Relaxed surfaces of Ba4Bi2O (I4/mmm)

Miller indices refer to the conventional cell with roughly a = 5.3 Å, c = 18.5 Å. A slab's termination, or an adsorbate's site, needn't be the most stable one. Unless it was free, the lattice is the bulk crystal's, which may come from another functional.

A (110) slab (32 Ba, 16 Bi and 8 O atoms), relaxed in r2SCAN with the first 24 atoms held:
56
Lattice="10.0462 0 0 -4.4603 13.9021 0 0 0 30.7824" pbc="T T F"
O 0 0 13.518
Ba 7.103 1.183 13.518
Bi 3.789 2.514 13.518
Bi -0.996 4.437 13.518
Ba 5.736 5.768 13.518
O 2.793 6.951 13.518
Ba -0.15 8.134 13.518
Bi 6.582 9.465 13.518
Bi 1.797 11.388 13.518
Ba -1.517 12.72 13.518
Ba 0.698 1.738 15.391
Ba 2.095 5.213 15.391
Ba 3.491 8.689 15.391
Ba 4.888 12.164 15.391
Bi 7.653 0.961 17.264
Ba 4.34 2.293 17.264
O 1.396 3.476 17.264
Ba 8.5 4.658 17.264
Bi 5.186 5.99 17.264
Bi 0.4 7.912 17.264
Ba -2.914 9.244 17.264
O 4.189 10.427 17.264
Ba 1.246 11.609 17.264
Bi -2.068 12.941 17.264
Ba 0.762 1.629 8.127
Ba 3.555 8.58 8.127
Bi 7.707 1.14 9.768
O 1.716 3.08 9.75
Bi 5.249 6.062 9.808
Bi 0.454 8.091 9.768
O 4.509 10.031 9.75
Bi -2.004 13.013 9.808
Ba 4.291 2.389 9.956
Ba 8.383 4.813 9.995
Ba -2.962 9.34 9.956
Ba 1.129 11.765 9.995
Ba 2.112 5.242 11.282
Ba 4.905 12.193 11.282
Ba 0.702 1.74 11.787
Ba 3.495 8.691 11.787
Ba 2.098 5.216 18.996
Ba 4.891 12.167 18.996
Ba 0.715 1.767 19.501
Ba 3.508 8.718 19.501
Ba 6.986 1.338 20.788
Ba 5.688 5.865 20.827
Ba -0.267 8.289 20.788
Ba -1.566 12.816 20.827
Bi 3.852 2.587 20.974
Bi -0.943 4.616 21.014
O 3.113 6.555 21.032
Bi 6.645 9.538 20.974
Bi 1.85 11.567 21.014
O -4.141 13.506 21.032
Ba 2.158 5.104 22.655
Ba 4.951 12.055 22.655

A (001) slab (12 Ba, 6 Bi and 3 O atoms), relaxed in r2SCAN with the first 7 atoms held:
21
Lattice="5.2971 0 0 0 5.2971 0 0 0 40.7873" pbc="T T F"
Ba 2.649 2.649 17.222
Bi 0 0 17.815
Ba 2.649 0 20.394
Ba 0 2.649 20.394
O 2.649 2.649 20.394
Bi 0 0 22.972
Ba 2.649 2.649 23.565
Ba 0 0 7.893
Bi 2.649 2.649 8.372
O 0 0 10.497
Ba 2.649 0 10.869
Ba 0 2.649 10.869
Bi 2.649 2.649 13.607
Ba 0 0 14.296
Ba 0 0 26.491
Bi 2.649 2.649 27.18
Ba 2.649 0 29.918
Ba 0 2.649 29.918
O 0 0 30.29
Bi 2.649 2.649 32.415
Ba 0 0 32.895
